Relaxed surfaces of CaMg2Ni9 (R-3m)

Miller indices refer to the conventional cell with roughly a = 4.8 Å, c = 23.7 Å. A slab's termination, or an adsorbate's site, needn't be the most stable one. Unless it was free, the lattice is the bulk crystal's, which may come from another functional.

A (10-11) slab with Ca4Ni9 beyond the crystal's formula (Ca6Mg4Ni27, net moment 11.4 μB), relaxed in r2SCAN:
37
Lattice="4.8208 0 0 -2.4104 7.9031 0 0 0 27.3491" pbc="T T F"
Ca 0 0.169 7.475
Ca 2.41 4.39 7.765
Ni 0 6.088 7.906
Ni 2.41 0.269 8.944
Ni 1.224 2.266 9.285
Ni 3.596 2.266 9.285
Ni 0 4.322 9.53
Ni -1.222 6.327 9.895
Ni 1.222 6.327 9.895
Ni 0 0.462 10.232
Mg 2.41 4.033 11.013
Ni 0 2.673 11.278
Ca 2.41 0.728 11.655
Ni 2.41 6.687 11.944
Mg 0 5.339 12.2
Ni 0 0.971 12.98
Ni 1.196 3.04 13.326
Ni 3.625 3.04 13.326
Ni 2.41 5.054 13.675
Ni -1.196 7.069 14.023
Ni 1.196 7.069 14.023
Ni 2.41 1.234 14.369
Mg 0 4.769 15.149
Ni 2.41 3.422 15.405
Ca 0 1.477 15.694
Ni 0 7.435 16.071
Mg 2.41 6.076 16.336
Ni 2.41 1.744 17.117
Ni 1.222 3.782 17.454
Ni 3.599 3.782 17.454
Ni 0 5.787 17.819
Ni -1.224 7.843 18.064
Ni 1.224 7.843 18.064
Ni 0 1.936 18.405
Ni 0 4.02 19.443
Ca 2.41 5.719 19.584
Ca 2.41 2.036 19.874

A (10-11) slab with Ca3Ni2 beyond the crystal's formula (Ca6Mg6Ni29, net moment 11.7 μB), relaxed in r2SCAN:
41
Lattice="4.8208 0 0 -2.4104 7.9031 0 0 0 28.5274" pbc="T T F"
Ca 0 3.404 7.158
Ni 2.41 1.911 7.821
Ca 2.41 7.762 7.94
Ni 0 5.953 8.516
Mg 2.41 4.579 8.842
Ni 2.41 0.234 9.47
Ni 1.208 2.284 9.773
Ni 3.613 2.284 9.773
Ni 0 4.305 10.161
Ni -1.218 6.328 10.51
Ni 1.218 6.328 10.51
Ni 0 0.471 10.755
Mg 2.41 4.003 11.662
Ni 0 2.637 11.854
Ca 2.41 0.724 12.205
Ni 2.41 6.711 12.545
Mg 0 5.34 12.801
Ni 0 0.974 13.59
Ni 1.193 3.035 13.908
Ni 3.628 3.035 13.908
Ni 2.41 5.054 14.264
Ni -1.193 7.073 14.62
Ni 1.193 7.073 14.62
Ni 2.41 1.231 14.937
Mg 0 4.769 15.726
Ni 2.41 3.398 15.982
Ca 0 1.482 16.322
Ni 0 7.472 16.673
Mg 2.41 6.105 16.865
Ni 2.41 1.734 17.773
Ni 1.218 3.781 18.017
Ni 3.603 3.781 18.017
Ni 0 5.803 18.366
Ni -1.208 7.824 18.755
Ni 1.208 7.824 18.755
Ni 0 1.972 19.057
Mg 2.41 5.53 19.685
Ni 0 4.156 20.011
Ca 2.41 2.347 20.588
Ni 0 0.294 20.707
Ca 0 6.704 21.369

A (10-11) slab with Ca2Mg4Ni7 beyond the crystal's formula (Ca4Mg8Ni25, net moment 9.4 μB), relaxed in r2SCAN:
37
Lattice="4.8208 0 0 -2.4104 7.9031 0 0 0 27.3491" pbc="T T F"
Ca 0 0.529 7.444
Mg 0 6.018 7.537
Mg 2.41 4.405 8.272
Ni 2.41 0.274 8.94
Ni 1.241 2.308 9.322
Ni 3.58 2.308 9.322
Ni 0 4.323 9.572
Ni -1.226 6.33 9.834
Ni 1.226 6.33 9.834
Ni 0 0.476 10.192
Mg 2.41 4.026 11.107
Ni 0 2.672 11.313
Ca 2.41 0.729 11.64
Ni 2.41 6.692 11.908
Mg 0 5.351 12.19
Ni 0 0.972 12.985
Ni 1.193 3.039 13.364
Ni 3.628 3.039 13.364
Ni 2.41 5.054 13.675
Ni -1.193 7.069 13.985
Ni 1.193 7.069 13.985
Ni 2.41 1.234 14.364
Mg 0 4.757 15.159
Ni 2.41 3.416 15.441
Ca 0 1.476 15.709
Ni 0 7.436 16.036
Mg 2.41 6.082 16.242
Ni 2.41 1.73 17.157
Ni 1.226 3.779 17.515
Ni 3.594 3.779 17.515
Ni 0 5.785 17.777
Ni -1.241 7.8 18.027
Ni 1.241 7.8 18.027
Ni 0 1.931 18.409
Mg 2.41 5.704 19.077
Mg 0 4.091 19.812
Ca 2.41 1.676 19.905
